Relaxed structures: CaB2GeO6

In CaB2GeO6, every B atom was replaced by P, Ga or In. Each began in the structure of CaB2GeO6, and the atoms and the lattice relaxed within its symmetry.

CaB2GeO6 (R-3), relaxed in r2SCAN (VASP):
{"group": "R-3", "cell": {"a": 4.718, "c": 15.646}, "sites": [["B", "6c", 0, 0, 0.2335], ["Ca", "3a", 0, 0, 0], ["Ge", "3b", 0, 0, 0.5], ["O", "18f", 0.0207, 0.4018, 0.9042]]}

CaB2GeO6 (R-3), relaxed in PBEsol (VASP):
{"group": "R-3", "cell": {"a": 4.718, "c": 15.597}, "sites": [["B", "6c", 0, 0, 0.2334], ["Ca", "3a", 0, 0, 0], ["Ge", "3b", 0, 0, 0.5], ["O", "18f", 0.021, 0.399, 0.9045]]}

CaB2GeO6 (R-3), relaxed in AM05 (SIESTA):
{"group": "R-3", "cell": {"a": 4.733, "c": 15.74}, "sites": [["B", "6c", 0, 0, 0.2327], ["Ca", "3a", 0, 0, 0], ["Ge", "3b", 0, 0, 0.5], ["O", "18f", 0.0218, 0.3967, 0.9046]]}

CaP2GeO6 (R-3), unstable to distortion according to a learned potential, relaxed in PBEsol (VASP) (doubtful: the cell's symmetry or starting geometry may have kept it from a lower structure):
{"group": "R-3", "cell": {"a": 5.335, "c": 16.29}, "sites": [["Ca", "3a", 0, 0, 0], ["Ge", "3b", 0, 0, 0.5], ["O", "18f", 0.0126, 0.2847, 0.2531], ["P", "6c", 0, 0, 0.2236]]}

CaP2GeO6 (R-3), unstable to distortion according to a learned potential, relaxed in HSE06 (VASP) (doubtful: the cell's symmetry or starting geometry may have kept it from a lower structure):
{"group": "R-3", "cell": {"a": 5.277, "c": 17.361}, "sites": [["Ca", "3a", 0, 0, 0], ["Ge", "3b", 0, 0, 0.5], ["O", "18f", 0.0214, 0.2894, 0.2553], ["P", "6c", 0, 0, 0.2304]]}

CaP2GeO6 (R-3), unstable to distortion according to a learned potential, relaxed in AM05 (SIESTA) (doubtful: the cell's symmetry or starting geometry may have kept it from a lower structure):
{"group": "R-3", "cell": {"a": 5.349, "c": 16.356}, "sites": [["Ca", "3a", 0, 0, 0], ["Ge", "3b", 0, 0, 0.5], ["O", "18f", 0.0115, 0.2859, 0.253], ["P", "6c", 0, 0, 0.2225]]}

CaGa2GeO6 (R-3), relaxed in PBEsol (VASP):
{"group": "R-3", "cell": {"a": 5.033, "c": 16.441}, "sites": [["Ca", "3a", 0, 0, 0], ["Ga", "6c", 0, 0, 0.1828], ["Ge", "3b", 0, 0, 0.5], ["O", "18f", 0.0031, 0.6499, 0.2294]]}

CaGa2GeO6 (R-3), relaxed in HSE06 (VASP):
{"group": "R-3", "cell": {"a": 5.022, "c": 16.522}, "sites": [["Ca", "3a", 0, 0, 0], ["Ga", "6c", 0, 0, 0.1826], ["Ge", "3b", 0, 0, 0.5], ["O", "18f", 0.0043, 0.3537, 0.2284]]}

CaGa2GeO6 (R-3), relaxed in AM05 (SIESTA):
{"group": "R-3", "cell": {"a": 5.057, "c": 16.642}, "sites": [["Ca", "3a", 0, 0, 0], ["Ga", "6c", 0, 0, 0.1817], ["Ge", "3b", 0, 0, 0.5], ["O", "18f", 0.0012, 0.3524, 0.2296]]}

CaIn2GeO6 (R-3), relaxed in PBEsol (VASP):
{"group": "R-3", "cell": {"a": 5.333, "c": 16.134}, "sites": [["Ca", "3a", 0, 0, 0], ["Ge", "3b", 0, 0, 0.5], ["In", "6c", 0, 0, 0.1949], ["O", "18f", 0.0121, 0.3852, 0.2326]]}

CaIn2GeO6 (R-3), relaxed in HSE06 (VASP):
{"group": "R-3", "cell": {"a": 5.324, "c": 16.234}, "sites": [["Ca", "3a", 0, 0, 0], ["Ge", "3b", 0, 0, 0.5], ["In", "6c", 0, 0, 0.1943], ["O", "18f", 0.0132, 0.3847, 0.2315]]}

CaIn2GeO6 (R-3), relaxed in AM05 (SIESTA):
{"group": "R-3", "cell": {"a": 5.365, "c": 16.342}, "sites": [["Ca", "3a", 0, 0, 0], ["Ge", "3b", 0, 0, 0.5], ["In", "6c", 0, 0, 0.194], ["O", "18f", 0.0102, 0.6261, 0.2328]]}

CaP2GeO6 (R-3), held on the lattice of CaB2GeO6, relaxed in r2SCAN (VASP):
{"group": "R-3", "cell": {"a": 4.718, "c": 15.646}, "sites": [["Ca", "3a", 0, 0, 0], ["Ge", "3b", 0, 0, 0.5], ["O", "18f", 0.0025, 0.5416, 0.0856], ["P", "6c", 0, 0, 0.2013]]}

CaP2GeO6 (R-3), held on the lattice of CaB2GeO6, relaxed in PBEsol (VASP):
{"group": "R-3", "cell": {"a": 4.718, "c": 15.597}, "sites": [["Ca", "3a", 0, 0, 0], ["Ge", "3b", 0, 0, 0.5], ["O", "18f", 0.0026, 0.5525, 0.0849], ["P", "6c", 0, 0, 0.2002]]}

CaP2GeO6 (R-3), held on the lattice of CaB2GeO6, relaxed in HSE06 (VASP):
{"group": "R-3", "cell": {"a": 4.709, "c": 15.701}, "sites": [["Ca", "3a", 0, 0, 0], ["Ge", "3b", 0, 0, 0.5], ["O", "18f", 0.0022, 0.4602, 0.0865], ["P", "6c", 0, 0, 0.2006]]}

CaP2GeO6 (R-3), held on the lattice of CaB2GeO6, relaxed in AM05 (SIESTA):
{"group": "R-3", "cell": {"a": 4.733, "c": 15.741}, "sites": [["Ca", "3a", 0, 0, 0], ["Ge", "3b", 0, 0, 0.5], ["O", "18f", 0.0028, 0.5547, 0.0843], ["P", "6c", 0, 0, 0.1998]]}
